Hexagonal V4AuAlGe2 from first principles

This crystal was modelled from V4AuAlC2 (P-6m2; itself a constructed crystal) by replacing C by Ge.

Structure relaxed by r2SCAN in our DFT code. Relaxed separately: the hybrid HSE06 (our DFT code), PBEsol (our DFT code) and the machine-learned potential MACE-MPA-0.

Computing times, on virtual CPUs of a shared AMD EPYC server
Method | k-points | One run
r2SCAN (our DFT code) | 14×14×3 | 76 s on 1 CPU
PBEsol (our DFT code) | 14×14×3 | 49 s on 1 CPU
TPSS (VASP) | 14×14×3 | not given
OFR2 (VASP) | 14×14×3 | not given
HSE06 (our DFT code) | 11×11×3 | 64 s on 6 CPUs
MACE-MPA-0 | n/a | under 1 s on 1 CPU
One run is the wall time to compute the 8-atom cell from scratch, at fixed geometry with those k-points, plus any analysis of its bands, orbitals and charges, which differs between methods.

The cell's proportions changed by 38% as it relaxed. r2SCAN: This metal's shear constants change too much with the k-mesh or smearing to give. HSE06 tends to make a metal's bands too wide and its moments too large, so a GGA is often nearer to measurement. The density of states is a broadened average over interpolated bands, and can be 20% or more from the value at the Fermi level itself.

Method | Formation energy (eV/atom) | Volume per atom (Å³) | Bulk modulus (GPa) | Density of states at E_F (states/eV per atom)
r2SCAN | 0.018 | 14.55 | n/a | 0.97
HSE06 | −0.003 | 14.41 | n/a | 0.70
PBEsol | −0.023 | 14.31 | n/a | 1.03
MACE-MPA-0 | 0.015 | 15.06 | 148 | n/a

It has no band gap in r2SCAN, and the states at the Fermi level are mainly V d. It has none in HSE06 either.

At 0 K, MACE-MPA-0 finds no imaginary vibration in a supercell of 32 atoms.

The crystal is hexagonal (P-6m2). Its primitive cell in POSCAR format:
V4AuAlGe2
1.0
2.782 0 0
-1.391 2.4093 0
0 0 17.3669
Ge Al V Au
2 1 4 1
Direct
0.6667 0.3333 0.2527
0.6667 0.3333 0.7473
0.3333 0.6667 0.5
0 0 0.3753
0 0 0.6247
0.3333 0.6667 0.1318
0.3333 0.6667 0.8682
0 0 0